Relaxed point defects in Al11O15N (P1)

Each is one defect in a periodic cell, named by the atoms that it adds and removes. Nearby atoms may have rearranged, and its site needn't be the most stable one. Unless it was free, the lattice is the bulk crystal's, which may come from another functional.

Al in place of one N atom (Al45N3O60, charge +4), loosely relaxed in r2SCAN:
108
Lattice="5.4005 -5.6626 -7.8687 5.4472 5.6216 -7.8683 11.1605 -0.0006 0.0033" pbc="T T T"
O 16.564 -0.174 -13.98
O 11.066 -0.049 -13.972
O 19.326 -0.157 -13.818
O 13.681 -0.044 -13.793
Al 16.486 1.33 -13.173
Al 11.031 -1.505 -12.972
Al 16.638 -1.621 -12.945
Al 13.814 -0.092 -11.96
O 12.498 1.375 -11.973
O 9.567 -1.517 -11.91
O 12.483 -1.524 -11.882
O 15.164 -1.543 -11.916
O 18.068 -1.548 -11.863
Al 8.238 -0.061 -11.942
O 17.867 1.344 -11.949
O 9.448 1.36 -11.905
O 15.239 1.38 -11.89
Al 10.956 1.34 -10.963
Al 16.597 1.33 -10.613
O 13.813 -2.806 -10.08
N 8.216 -0.174 -10.056
N 13.846 -0.168 -10.078
O 13.864 2.882 -10.061
O 8.255 -2.817 -10.013
Al 6.903 -1.477 -9.952
Al 15.183 -1.469 -9.958
Al 9.605 -1.43 -9.979
Al 12.46 -1.427 -9.987
O 8.241 2.828 -10.049
O 11.071 -2.767 -9.908
O 16.61 -2.806 -9.862
O 16.626 -0.254 -9.851
O 11.041 -0.169 -9.938
O 11.063 2.874 -9.943
O 16.652 2.933 -9.86
Al 13.886 -4.49 -9.438
Al 8.332 -4.336 -9.002
Al 8.296 1.3 -9.028
Al 13.85 1.301 -9.039
O 9.81 1.363 -8.15
O 15.411 1.366 -8.209
O 9.893 -4.287 -8.087
O 15.25 -4.327 -8.073
O 6.777 -1.512 -8.065
O 9.758 -1.483 -8.056
O 12.356 -1.48 -8.085
O 6.803 4.159 -8.058
O 12.415 4.157 -8.113
O 6.777 -4.295 -7.958
O 12.568 -4.341 -8.035
Al 11.07 -2.887 -7.966
O 15.319 -1.498 -8.017
O 6.79 1.356 -7.986
O 12.39 1.357 -7.983
O 9.793 4.16 -8.045
O 15.329 4.174 -8.039
Al 5.472 -2.885 -7.914
Al 10.982 -0.014 -7.928
Al 16.587 -0.046 -7.889
Al 5.447 2.731 -7.883
Al 10.997 2.703 -7.918
Al 5.523 5.573 -7.901
Al 8.262 -1.48 -7.008
Al 13.817 -1.358 -7.004
Al 13.847 4.064 -6.984
Al 8.293 4.176 -6.964
Al 13.968 -4.301 -6.819
O 5.624 -2.925 -6.108
O 11.112 -2.798 -6.123
O 5.662 -0.038 -6.107
O 11.222 0.001 -6.125
Al 6.947 1.357 -6.063
O 5.658 2.727 -6.105
O 11.246 2.692 -6.135
Al 6.927 -4.292 -6.027
O 8.241 -2.905 -5.956
O 13.877 -2.812 -5.984
O 8.248 -0.033 -6.014
Al 12.537 1.342 -6.036
O 8.256 2.724 -5.97
O 13.83 2.69 -5.961
O 13.809 -0.019 -5.917
Al 5.612 -1.472 -5.111
Al 11.221 -1.365 -5.082
Al 8.462 -0.037 -4.254
Al 8.397 -2.877 -4.157
Al 2.913 2.723 -4.161
Al 8.459 2.743 -4.176
Al 13.96 -2.881 -4.138
Al 2.915 0.01 -4.087
O 7.112 1.332 -4.087
O 12.644 1.372 -4.107
O 4.154 -1.49 -4.037
O 12.629 -1.502 -3.984
O 7.11 -1.438 -3.984
O 9.717 -1.441 -4.011
O 4.134 1.384 -3.982
O 9.646 1.309 -3.812
Al 5.601 1.386 -3.072
Al 11.235 1.367 -3.028
N 2.839 -0.147 -2.167
Al 7.009 -1.475 -2.123
Al 1.489 -1.41 -2.081
Al 4.186 -1.429 -2.103
Al 9.797 -1.436 -2.088
O 5.707 -0.137 -2.044
O 11.166 -0.133 -1.993
Al 5.663 -0.03 -0.08

Al in place of one N atom (Al45N3O60, charge +6), loosely relaxed in r2SCAN:
108
Lattice="5.4005 -5.6626 -7.8687 5.4472 5.6216 -7.8683 11.1605 -0.0006 0.0033" pbc="T T T"
O 16.738 -0.119 -14.03
O 10.938 0.023 -14.003
O 19.379 0.019 -13.857
O 13.627 -0.081 -13.814
Al 10.992 -1.503 -12.971
Al 16.603 -1.531 -12.973
Al 13.876 0.007 -11.968
O 9.543 1.324 -12.047
O 18.071 1.32 -12.027
O 12.468 1.416 -12.033
O 15.114 -1.555 -11.918
O 9.527 -1.498 -11.938
O 18.043 -1.507 -11.879
O 12.403 -1.437 -11.873
Al 19.36 -0.106 -11.902
O 15.136 1.387 -11.885
Al 11.004 1.292 -10.957
Al 16.611 1.284 -10.942
O 13.755 -2.652 -10.062
N 13.794 -0.09 -10.076
O 8.286 2.783 -10.057
O 8.215 -2.812 -10.045
Al 18.035 -1.454 -9.982
Al 9.588 -1.448 -9.975
Al 15.155 -1.363 -9.981
Al 12.413 -1.336 -9.956
N 8.224 -0.174 -10.05
O 13.868 2.969 -10.037
Al 12.327 3.971 -9.988
Al 15.413 3.987 -10.019
O 16.569 -2.815 -9.899
O 11.036 -2.746 -9.929
O 10.994 -0.155 -9.914
O 16.611 -0.203 -9.91
O 11.002 2.793 -9.943
O 16.726 2.783 -9.905
Al 8.326 -4.347 -9.063
Al 13.958 -4.106 -9.119
Al 8.272 1.278 -9
Al 13.848 1.326 -8.98
O 9.85 -4.303 -8.162
O 12.436 4.177 -8.169
O 12.487 -4.322 -8.07
O 6.746 -1.504 -8.089
O 12.334 -1.463 -8.074
O 9.763 1.341 -8.087
O 15.371 1.372 -8.112
O 15.321 4.192 -8.113
O 6.797 -4.304 -7.981
O 15.366 -4.307 -8
Al 11.008 -2.901 -7.971
Al 16.664 -2.866 -8.008
O 9.737 -1.493 -8.044
O 15.304 -1.505 -8.035
O 6.811 4.116 -8.047
O 9.793 4.14 -8.039
Al 10.953 -0.027 -7.879
Al 16.553 -0.02 -7.902
O 6.784 1.34 -7.946
O 12.347 1.365 -7.945
Al 16.601 2.683 -7.882
Al 10.945 2.666 -7.85
Al 8.24 -1.431 -7.046
Al 13.797 -1.441 -6.986
Al 8.302 4.135 -6.953
Al 13.831 4.15 -6.998
O 11.278 -2.911 -6.163
Al 7.054 -4.282 -6.093
Al 15.289 -4.306 -6.056
O 5.506 -3.01 -6.13
O 5.672 -0.073 -6.108
O 11.167 -0.03 -6.067
Al 6.924 1.361 -6.052
O 11.188 2.701 -6.081
O 5.648 2.752 -6.107
Al 12.418 -4.317 -6.046
O 13.932 -3.01 -6.006
O 8.165 -2.83 -5.988
O 8.251 -0.006 -6.012
Al 12.494 1.337 -6.009
O 13.776 2.752 -5.967
O 13.765 -0.074 -5.91
O 8.248 2.713 -5.906
Al 5.621 -1.48 -5.104
Al 11.23 -1.494 -5.129
Al 8.4 -0.073 -4.284
Al 8.472 -2.909 -4.203
Al 14.026 2.721 -4.165
Al 13.945 -2.893 -4.09
O 4.158 -1.546 -4.058
Al 2.887 -0.011 -4.097
O 7.086 1.353 -4.089
O 12.559 1.351 -4.086
Al 8.251 2.877 -4.124
O 12.635 -1.567 -3.996
O 9.722 -1.457 -4.016
O 4.095 1.378 -3.987
O 7.126 -1.422 -3.941
Al 5.566 1.379 -3.055
O 9.314 0.905 -3.001
Al 11.174 1.279 -2.944
N 2.838 -0.186 -2.19
Al 1.532 -1.483 -2.088
Al 4.178 -1.448 -2.104
O 5.725 -0.191 -2.079
O 11.241 -0.262 -1.993
Al 0.127 -0.091 -0.125
Al 5.62 -0.028 -0.095

Al in place of one N atom (Al45N3O60, charge -2), loosely relaxed in r2SCAN:
108
Lattice="5.4005 -5.6626 -7.8687 5.4472 5.6216 -7.8683 11.1605 -0.0006 0.0033" pbc="T T T"
O 11.09 -0.189 -13.895
O 16.683 -0.25 -13.891
Al 12.341 1.28 -13.858
O 13.663 -0.056 -13.796
Al 17.94 1.24 -13.822
O 19.252 -0.101 -13.714
Al 11.115 -1.708 -12.853
Al 16.542 -1.737 -12.805
O 12.485 1.317 -11.977
Al 8.314 -0.099 -11.893
Al 13.864 0.025 -11.896
O 18.06 1.307 -11.917
O 9.587 -1.585 -11.825
O 18.063 -1.604 -11.782
O 12.528 -1.316 -11.773
O 15.103 -1.305 -11.8
O 9.53 1.314 -11.79
O 15.092 1.363 -11.824
Al 11.043 1.324 -10.926
Al 16.562 1.337 -10.902
N 8.251 -0.231 -9.971
O 8.271 2.765 -9.95
O 13.833 2.801 -9.957
O 8.232 -2.844 -9.928
O 13.82 -2.594 -9.897
Al 6.861 -1.497 -9.912
Al 9.608 -1.505 -9.891
Al 12.466 -1.354 -9.886
Al 15.171 -1.331 -9.889
N 13.799 -0.086 -9.945
Al 9.615 4.143 -9.895
O 11.056 -2.725 -9.758
O 16.564 -2.745 -9.766
O 16.635 -0.158 -9.838
O 11.02 -0.143 -9.809
O 11.026 2.766 -9.813
O 16.661 2.827 -9.843
Al 8.259 -4.39 -8.972
Al 13.814 -4.274 -9.034
Al 8.278 1.246 -8.938
Al 13.893 1.335 -8.939
O 9.778 -4.327 -8.05
O 12.419 4.11 -8.06
O 15.334 -4.3 -8.001
O 6.737 -1.501 -8.019
O 12.332 -1.46 -7.955
O 15.39 1.337 -8.039
Al 11.115 2.719 -7.973
Al 16.584 2.712 -7.961
O 6.806 4.107 -8.031
O 15.302 4.158 -8.025
O 6.76 -4.326 -7.901
Al 16.542 -2.941 -7.857
O 9.755 -1.494 -7.944
O 15.32 -1.456 -7.923
Al 11.055 -0.078 -7.894
O 6.775 1.339 -7.935
O 9.813 1.338 -7.902
O 12.408 1.294 -7.878
O 9.769 4.086 -7.95
O 12.339 -4.338 -7.833
Al 10.984 -2.966 -7.845
Al 5.433 -0.034 -7.84
Al 11.013 5.557 -7.823
Al 16.568 5.573 -7.817
Al 8.209 -1.448 -6.952
Al 13.827 -1.523 -6.904
Al 8.252 4.198 -6.943
Al 13.855 4.179 -6.913
O 8.3 0.147 -6.231
O 11.227 2.615 -6.209
O 5.597 2.746 -6.24
O 5.587 -2.968 -6.078
O 11.237 -2.945 -6.065
O 8.177 -2.875 -5.959
O 5.683 -0.097 -6.021
O 11.079 0.012 -5.999
Al 12.655 1.337 -5.954
O 13.787 -2.953 -5.905
O 13.78 -0.116 -5.876
Al 6.816 1.363 -5.922
O 8.377 2.705 -5.938
O 13.842 2.739 -5.915
Al 9.681 1.306 -5.819
Al 5.588 -1.564 -5.043
Al 11.242 -1.551 -5.02
O 6.597 2.131 -4.268
O 10.224 2.16 -4.254
Al 8.44 -2.865 -4.152
Al 2.856 -2.954 -4.107
O 12.744 1.317 -4.1
Al 2.915 2.639 -4.064
O 9.882 -1.746 -3.985
O 4.117 -1.547 -3.986
Al 2.891 -0.016 -3.981
Al 8.366 2.793 -3.963
O 6.889 -1.802 -3.922
O 12.669 -1.561 -3.926
O 4.178 1.309 -3.808
Al 8.352 0.296 -3.261
Al 5.805 1.313 -2.91
Al 10.664 1.313 -2.764
Al 7.062 -1.437 -2.122
Al 9.742 -1.426 -2.144
N 2.819 -0.226 -2.087
Al 1.459 -1.454 -2.039
O 5.558 -0.284 -1.899
O 11.245 -0.222 -1.911

Al in place of one N atom (Al45N3O60, charge -4), loosely relaxed in r2SCAN:
108
Lattice="5.4005 -5.6626 -7.8687 5.4472 5.6216 -7.8683 11.1605 -0.0006 0.0033" pbc="T T T"
O 11.138 -0.177 -13.905
O 16.651 -0.242 -13.884
O 13.701 -0.005 -13.809
Al 17.888 1.212 -13.801
O 19.239 -0.123 -13.737
Al 11.148 -1.708 -12.88
Al 16.593 -1.726 -12.853
O 12.496 1.354 -11.978
O 9.607 -1.596 -11.87
O 15.157 -1.3 -11.881
Al 8.318 -0.122 -11.923
Al 13.885 0.053 -11.915
O 18.035 1.262 -11.89
Al 8.308 2.644 -11.923
O 18.09 -1.623 -11.817
O 12.515 -1.243 -11.82
O 9.537 1.297 -11.797
O 15.103 1.432 -11.829
Al 11.047 1.309 -10.927
Al 16.558 1.341 -10.89
O 13.858 -2.549 -10.206
O 8.246 -2.848 -9.988
Al 6.88 -1.494 -9.953
N 8.253 -0.234 -10.013
N 13.814 -0.075 -9.965
O 8.261 2.774 -9.973
O 13.847 2.788 -9.988
Al 9.617 -1.5 -9.927
Al 12.469 -1.358 -9.905
Al 15.18 -1.315 -9.895
O 11.004 -0.159 -9.871
O 16.657 -0.145 -9.875
O 16.636 2.866 -9.878
Al 9.606 4.148 -9.903
O 11.043 -2.74 -9.795
O 16.581 -2.708 -9.768
O 11.033 2.769 -9.825
Al 8.273 -4.38 -9.025
Al 8.293 1.247 -8.985
Al 13.87 1.327 -8.923
Al 13.838 -3.801 -8.582
O 9.752 -4.319 -8.075
O 9.792 1.338 -8.051
O 15.405 1.368 -8.086
O 6.801 4.137 -8.062
O 12.393 4.073 -8.07
O 15.542 -4.313 -8
O 6.794 -1.483 -8.049
O 9.684 -1.502 -7.981
O 12.142 -1.374 -7.985
O 6.802 1.352 -7.958
Al 16.571 2.74 -7.978
O 9.747 4.09 -7.954
O 15.311 4.173 -8.029
O 6.843 -4.296 -7.902
Al 10.979 -2.962 -7.868
O 15.461 -1.35 -7.942
Al 10.94 -0.039 -7.856
O 12.37 1.288 -7.891
Al 11.041 2.686 -7.895
O 12.222 -4.434 -7.781
Al 5.447 -2.869 -7.844
Al 5.462 0.014 -7.838
Al 10.988 5.545 -7.831
Al 5.482 5.558 -7.821
Al 13.799 -1.798 -7.113
Al 8.208 -1.464 -6.964
Al 8.245 4.236 -6.949
Al 13.831 4.156 -6.945
O 5.583 2.751 -6.262
O 11.356 2.669 -6.167
O 11.179 -2.993 -6.073
O 5.632 -2.924 -6.068
O 8.293 0.075 -6.113
Al 6.929 -4.314 -5.995
O 8.199 -2.866 -5.952
O 13.705 -0.273 -5.973
O 5.726 -0.04 -6.024
Al 12.634 1.303 -5.988
Al 6.891 1.432 -5.964
O 13.92 2.695 -5.979
O 8.26 2.804 -5.967
O 11.005 -0.037 -5.926
O 13.706 -3.004 -5.769
Al 11.4 -1.601 -5.097
Al 5.608 -1.507 -5.049
Al 9.493 0.358 -4.81
O 6.658 2.127 -4.285
Al 8.435 -2.817 -4.16
O 12.848 1.295 -4.188
O 10.171 1.973 -4.185
O 9.883 -1.557 -4.126
Al 2.91 -0.054 -4.066
Al 2.957 2.613 -4.135
Al 8.422 2.89 -4.143
O 4.138 -1.559 -3.994
O 6.914 -1.755 -3.93
O 12.679 -1.579 -3.893
O 4.22 1.277 -3.863
Al 5.802 1.315 -2.935
Al 8.209 0.455 -2.682
Al 10.452 1.374 -2.487
Al 7.007 -1.516 -2.104
Al 1.443 -1.417 -2.067
Al 9.698 -1.369 -2.126
N 2.816 -0.219 -2.129
O 5.522 -0.301 -1.9
O 11.234 -0.196 -1.931

Al in place of one N atom (Al45N3O60, charge +3, atomic moments summing to 0.4 μB), loosely relaxed in r2SCAN:
108
Lattice="5.4005 -5.6626 -7.8687 5.4472 5.6216 -7.8683 11.1605 -0.0006 0.0033" pbc="T T T"
O 16.546 -0.186 -13.969
O 11.056 -0.049 -13.984
O 19.333 -0.159 -13.81
O 13.67 -0.036 -13.807
Al 16.503 1.332 -13.185
Al 11.035 -1.511 -12.984
Al 16.646 -1.627 -12.938
Al 13.812 -0.09 -11.975
O 12.49 1.373 -11.989
O 9.58 -1.512 -11.906
O 12.483 -1.515 -11.894
O 15.165 -1.535 -11.931
O 18.079 -1.547 -11.86
Al 8.246 -0.067 -11.939
O 17.87 1.341 -11.948
O 9.45 1.359 -11.9
O 15.242 1.377 -11.91
Al 10.964 1.344 -10.96
Al 16.583 1.339 -10.621
O 13.837 -2.754 -10.09
N 8.226 -0.18 -10.052
N 13.85 -0.153 -10.093
O 13.855 2.844 -10.078
O 8.261 -2.813 -10.009
Al 6.906 -1.481 -9.957
Al 15.182 -1.462 -9.971
Al 9.624 -1.429 -9.968
Al 12.469 -1.419 -9.987
O 8.236 2.819 -10.045
O 16.613 -2.8 -9.873
O 11.065 -2.722 -9.886
O 11.052 -0.153 -9.929
O 16.629 -0.249 -9.861
O 11.072 2.851 -9.928
O 16.633 2.939 -9.866
Al 13.658 -4.474 -9.493
Al 8.334 -4.34 -9.011
Al 8.305 1.295 -9.025
Al 13.849 1.303 -9.045
O 15.41 1.361 -8.213
O 9.883 -4.285 -8.085
O 15.219 -4.325 -8.092
O 6.773 -1.517 -8.075
O 12.371 -1.464 -8.071
O 9.817 1.358 -8.138
O 12.419 4.147 -8.09
O 6.792 4.163 -8.069
O 6.765 -4.294 -7.97
Al 11.079 -2.889 -7.956
O 9.763 -1.476 -8.043
O 15.317 -1.488 -8.024
O 6.789 1.356 -8.002
O 12.405 1.352 -7.965
O 9.785 4.14 -8.027
O 15.331 4.163 -8.026
O 12.508 -4.32 -7.916
Al 16.61 -2.894 -7.927
Al 10.993 -0.016 -7.915
Al 16.588 -0.048 -7.901
Al 11.007 2.699 -7.911
Al 16.6 2.736 -7.896
Al 5.493 5.581 -7.918
Al 8.259 -1.488 -7.013
Al 13.829 -1.351 -6.989
Al 13.855 4.058 -6.971
Al 8.281 4.188 -6.979
Al 13.975 -4.302 -6.82
O 5.611 -2.924 -6.12
O 11.101 -2.785 -6.113
O 5.658 -0.046 -6.127
O 11.247 0.004 -6.114
Al 6.949 1.361 -6.088
O 5.654 2.733 -6.129
O 11.269 2.684 -6.124
Al 6.913 -4.291 -6.038
O 8.226 -2.91 -5.963
O 13.891 -2.809 -5.977
O 8.254 -0.044 -6.031
Al 12.56 1.341 -6.015
O 8.267 2.74 -6.002
O 13.839 -0.014 -5.892
O 13.859 2.684 -5.937
Al 5.609 -1.47 -5.117
Al 11.214 -1.362 -5.07
Al 8.444 -0.026 -4.254
Al 8.394 -2.876 -4.162
O 7.109 1.358 -4.23
Al 8.458 2.741 -4.199
Al 13.96 -2.88 -4.134
Al 2.966 0.021 -4.059
O 12.668 1.372 -4.085
Al 2.966 2.704 -4.135
O 4.157 -1.503 -4.034
O 12.626 -1.513 -3.984
O 7.096 -1.439 -3.989
O 9.707 -1.449 -4.032
O 4.215 1.379 -3.901
O 9.648 1.313 -3.844
Al 5.754 1.354 -2.986
Al 11.218 1.365 -3.029
N 2.83 -0.162 -2.156
Al 7.031 -1.454 -2.113
Al 1.472 -1.406 -2.089
Al 4.182 -1.447 -2.088
Al 9.754 -1.405 -2.087
O 5.628 -0.228 -2.009
O 11.169 -0.133 -2.001
Al 5.646 -0.041 -0.07

Al in place of one N atom (Al45N3O60, charge +1, atomic moments summing to 0.4 μB), loosely relaxed in r2SCAN:
108
Lattice="5.4005 -5.6626 -7.8687 5.4472 5.6216 -7.8683 11.1605 -0.0006 0.0033" pbc="T T T"
O 16.337 -0.312 -13.894
O 11.136 -0.077 -13.947
O 13.678 -0.06 -13.788
O 19.347 -0.121 -13.845
Al 16.642 1.345 -13.405
Al 11.066 -1.526 -12.975
Al 16.622 -1.683 -12.91
Al 13.873 -0.088 -11.969
Al 19.431 -0.043 -12.005
O 12.537 1.36 -11.966
O 15.28 1.361 -11.971
O 17.915 1.354 -12.034
O 15.167 -1.574 -11.883
O 9.594 -1.513 -11.925
O 12.494 -1.527 -11.873
O 18.084 -1.548 -11.882
O 9.491 1.367 -11.907
Al 10.995 1.344 -10.975
Al 16.615 1.339 -10.742
O 13.843 -2.783 -10.116
N 8.23 -0.162 -10.103
N 13.866 -0.169 -10.075
O 8.236 2.813 -10.081
O 13.865 2.842 -10.06
O 8.255 -2.801 -10.046
Al 6.914 -1.461 -9.981
Al 12.482 -1.45 -9.972
Al 15.192 -1.49 -9.953
Al 9.62 -1.419 -9.987
O 16.652 -2.783 -9.88
O 11.045 -2.719 -9.862
O 11.061 -0.156 -9.935
O 16.642 -0.218 -9.884
O 11.066 2.849 -9.94
O 16.648 2.908 -9.888
Al 8.3 -4.341 -9.061
Al 8.308 1.299 -9.057
Al 13.876 1.3 -9.042
O 9.813 1.358 -8.153
O 15.417 1.363 -8.178
O 9.781 -4.279 -8.125
O 6.801 -1.493 -8.082
O 12.345 -1.475 -8.058
O 9.727 -1.437 -8.065
O 9.748 4.118 -8.054
O 12.359 4.13 -8.09
O 6.812 4.154 -8.081
O 15.347 -1.472 -8.026
O 6.814 1.352 -7.994
O 12.41 1.351 -7.987
O 15.375 4.147 -8.029
O 6.863 -4.291 -7.948
O 15.534 -4.258 -7.888
Al 5.51 -2.888 -7.875
Al 10.971 -2.872 -7.86
Al 11.002 -0.01 -7.923
Al 16.597 -0.037 -7.913
Al 11.007 2.706 -7.92
Al 16.615 2.733 -7.906
Al 5.533 5.607 -7.877
Al 11.011 5.59 -7.863
O 12.008 -4.267 -7.23
Al 13.866 -4.355 -7.127
Al 8.265 -1.484 -6.979
Al 13.834 -1.387 -7.003
Al 13.851 4.132 -7.022
Al 8.284 4.182 -6.965
O 5.703 -2.894 -6.077
O 13.909 -2.869 -6.068
O 5.67 -0.038 -6.131
O 11.252 0.043 -6.123
Al 6.963 1.355 -6.069
O 5.675 2.725 -6.132
O 11.256 2.654 -6.13
Al 6.96 -4.297 -6.021
O 8.238 -2.911 -5.953
O 10.853 -2.63 -6.025
O 8.255 -0.051 -5.973
Al 12.571 1.354 -6.045
O 8.276 2.734 -5.981
O 13.85 2.725 -5.978
O 13.844 -0.018 -5.921
Al 5.627 -1.457 -5.11
Al 11.176 -1.284 -5.031
Al 8.45 -2.891 -4.165
Al 13.975 -2.9 -4.239
Al 8.411 -0.048 -4.171
O 7.082 1.373 -4.198
Al 2.962 2.725 -4.169
Al 8.459 2.732 -4.172
O 4.148 -1.499 -4.069
Al 2.959 0.016 -4.086
O 12.666 1.38 -4.107
O 7.076 -1.48 -3.996
O 12.632 -1.513 -4.02
O 9.703 -1.434 -3.98
O 4.204 1.386 -3.914
O 9.663 1.307 -3.848
Al 11.222 1.372 -3.014
Al 5.724 1.359 -2.944
N 2.815 -0.168 -2.199
Al 4.166 -1.457 -2.11
Al 1.471 -1.425 -2.114
Al 7.024 -1.437 -2.123
Al 9.745 -1.382 -2.069
O 5.592 -0.231 -2.008
O 11.191 -0.139 -2.01
Al 8.266 1.057 -1.677

Al in place of one N atom (Al45N3O60, charge +5, atomic moments summing to 0.4 μB), loosely relaxed in r2SCAN:
108
Lattice="5.4005 -5.6626 -7.8687 5.4472 5.6216 -7.8683 11.1605 -0.0006 0.0033" pbc="T T T"
O 16.695 -0.115 -13.98
O 10.935 0.017 -13.98
O 13.607 -0.098 -13.802
O 19.359 0.026 -13.829
Al 16.612 -1.544 -12.961
Al 11.044 -1.522 -12.949
Al 13.879 -0.047 -11.951
O 9.536 1.335 -12.017
O 18.053 1.328 -11.985
O 12.459 1.385 -12.01
O 9.554 -1.495 -11.929
O 12.472 -1.539 -11.862
O 15.142 -1.547 -11.908
O 18.064 -1.513 -11.877
Al 8.202 -0.102 -11.886
O 15.104 1.379 -11.85
Al 11.008 1.305 -10.92
Al 16.577 1.304 -10.903
N 13.804 -0.169 -10.054
O 8.23 -2.811 -10.044
O 13.808 -2.817 -10.011
Al 6.882 -1.457 -9.978
Al 9.605 -1.457 -9.969
Al 12.442 -1.435 -9.966
Al 15.168 -1.434 -9.971
N 8.238 -0.179 -10.035
O 8.265 2.799 -10.045
O 13.84 2.929 -10.024
Al 12.372 4.068 -9.976
Al 15.313 4.065 -9.981
O 11.043 -2.777 -9.907
O 16.599 -2.814 -9.898
O 11.024 -0.185 -9.92
O 16.612 -0.21 -9.902
O 11.027 2.835 -9.936
O 16.67 2.847 -9.908
Al 8.304 -4.343 -9.06
Al 13.832 -4.25 -8.973
Al 8.274 1.283 -8.99
Al 13.848 1.296 -9.007
O 9.799 -4.297 -8.117
O 6.746 -1.519 -8.087
O 12.337 -1.504 -8.069
O 9.794 1.347 -8.122
O 15.368 1.367 -8.133
O 6.777 4.151 -8.07
O 12.403 4.181 -8.125
O 15.319 4.194 -8.075
O 6.779 -4.305 -7.967
O 15.341 -4.304 -7.95
Al 16.653 -2.876 -8.003
O 9.74 -1.497 -8.04
O 15.312 -1.519 -8.023
O 6.768 1.351 -7.966
O 12.363 1.355 -7.962
O 9.771 4.146 -8.032
O 12.378 -4.307 -7.936
Al 10.981 -2.908 -7.924
Al 10.977 -0.032 -7.896
Al 16.547 -0.025 -7.91
Al 10.972 2.685 -7.869
Al 16.58 2.697 -7.89
Al 8.234 -1.461 -7.049
Al 13.799 -1.456 -6.985
Al 8.272 4.135 -6.965
Al 13.824 4.159 -6.985
Al 7.041 -4.296 -6.071
O 5.5 -3.009 -6.111
O 11.231 -2.895 -6.106
O 5.655 -0.071 -6.118
O 8.225 -0.024 -6.066
O 11.203 -0.034 -6.093
Al 6.919 1.358 -6.06
O 11.225 2.708 -6.098
O 5.646 2.75 -6.114
Al 12.366 -4.307 -5.986
Al 15.284 -4.304 -6.024
O 13.915 -3.009 -5.976
O 8.157 -2.849 -5.973
Al 12.525 1.337 -6.034
O 8.235 2.707 -5.959
O 13.811 2.752 -5.977
O 13.793 -0.079 -5.922
Al 5.63 -1.469 -5.095
Al 11.203 -1.462 -5.104
Al 8.47 -0.025 -4.339
Al 8.442 -2.908 -4.174
Al 2.903 2.72 -4.18
Al 8.441 2.726 -4.155
Al 13.931 -2.88 -4.069
O 4.152 -1.536 -4.05
Al 2.909 0.002 -4.105
O 7.096 1.308 -4.098
O 12.646 1.367 -4.122
O 12.62 -1.547 -3.993
O 7.12 -1.422 -3.956
O 9.693 -1.433 -3.998
O 4.13 1.377 -3.988
O 9.611 1.286 -3.842
Al 5.602 1.371 -3.063
Al 11.194 1.354 -3.085
N 2.814 -0.176 -2.193
Al 1.482 -1.45 -2.103
Al 4.172 -1.435 -2.094
O 5.687 -0.166 -2.047
O 11.138 -0.161 -2.029
Al 0.091 -0.065 -0.128
Al 5.568 -0.024 -0.046

Al in place of one N atom (Al45N3O60, charge -1, atomic moments summing to 0.5 μB), loosely relaxed in r2SCAN:
108
Lattice="5.4005 -5.6626 -7.8687 5.4472 5.6216 -7.8683 11.1605 -0.0006 0.0033" pbc="T T T"
Al 16.321 -0.083 -15.669
O 11.095 -0.058 -13.917
O 16.616 -0.124 -13.877
Al 17.919 1.305 -13.822
O 13.654 -0.054 -13.747
O 19.211 -0.044 -13.707
Al 16.67 -1.567 -12.896
Al 11.025 -1.507 -12.94
O 9.586 -1.524 -11.867
O 12.46 -1.486 -11.854
O 15.161 -1.459 -11.913
Al 8.292 -0.052 -11.907
Al 13.917 0.036 -11.916
O 18.055 1.344 -11.908
O 12.489 1.381 -11.946
O 18.087 -1.547 -11.811
O 9.532 1.341 -11.791
O 15.115 1.421 -11.796
Al 11.029 1.329 -10.903
Al 16.589 1.368 -10.865
O 13.875 -2.651 -10.09
O 8.252 -2.818 -9.985
Al 6.881 -1.502 -9.951
N 8.258 -0.214 -9.986
N 13.814 -0.124 -10.012
O 8.255 2.783 -9.963
Al 9.614 -1.494 -9.919
Al 12.497 -1.448 -9.925
Al 15.184 -1.391 -9.928
O 16.635 -0.167 -9.86
O 13.807 2.814 -9.933
Al 9.568 4.141 -9.889
O 11.061 -2.732 -9.805
O 16.567 -2.731 -9.831
O 11.046 -0.161 -9.831
O 11.007 2.773 -9.809
O 16.659 2.847 -9.823
Al 8.247 -4.36 -9.033
Al 8.276 1.266 -8.983
Al 13.901 1.311 -8.956
O 15.447 -4.291 -8.162
O 9.719 -4.287 -8.048
O 6.766 -1.5 -8.038
O 9.757 -1.482 -7.962
O 12.359 -1.484 -8.006
O 15.329 -1.472 -7.966
O 15.412 1.334 -8.043
O 6.838 4.115 -8.006
O 6.816 -4.283 -7.892
Al 5.419 -2.912 -7.855
Al 11.101 -0.109 -7.919
Al 16.584 -0.055 -7.871
O 6.816 1.327 -7.903
O 9.791 1.309 -7.885
O 12.391 1.306 -7.879
Al 5.472 2.704 -7.872
Al 11.037 2.702 -7.914
O 12.207 4.039 -7.927
O 9.701 4.073 -7.923
O 15.478 4.099 -7.894
O 12.233 -4.318 -7.802
Al 10.964 -2.957 -7.83
Al 5.496 5.587 -7.841
Al 13.842 4.357 -7.087
Al 8.232 -1.458 -6.944
Al 13.837 -1.545 -6.935
Al 8.241 4.196 -6.908
O 5.623 -2.915 -6.061
O 5.702 -0.101 -6.071
O 5.733 2.729 -6.072
Al 6.933 -4.272 -5.983
O 11.199 -2.869 -6.031
O 11.101 0.009 -6.04
O 8.348 0.082 -6.049
Al 6.872 1.303 -5.97
Al 12.736 1.371 -5.993
O 11.113 2.578 -6.037
O 8.392 2.676 -5.953
O 13.828 2.859 -6.022
O 13.792 -2.951 -5.921
O 8.194 -2.842 -5.893
O 13.832 -0.116 -5.931
Al 9.731 1.289 -5.919
Al 5.618 -1.509 -5.025
Al 11.185 -1.479 -4.976
O 12.877 1.381 -4.203
O 7.078 1.461 -4.187
Al 2.979 2.684 -4.165
Al 2.851 -2.922 -4.129
Al 8.443 -2.816 -4.078
O 9.675 1.466 -4.12
Al 8.389 2.848 -4.059
O 4.138 -1.531 -3.995
Al 2.942 0.037 -4.017
O 7.02 -1.49 -3.901
O 9.73 -1.476 -3.942
O 12.641 -1.549 -3.942
O 4.297 1.354 -3.84
Al 8.288 0.191 -3.427
Al 5.834 1.266 -2.814
Al 10.311 1.315 -2.316
Al 1.436 -1.427 -2.066
N 2.802 -0.201 -2.135
Al 7.021 -1.397 -1.943
Al 9.697 -1.359 -1.95
O 5.462 -0.299 -1.856
O 11.254 -0.205 -1.889
Al 8.208 0.757 -1.125
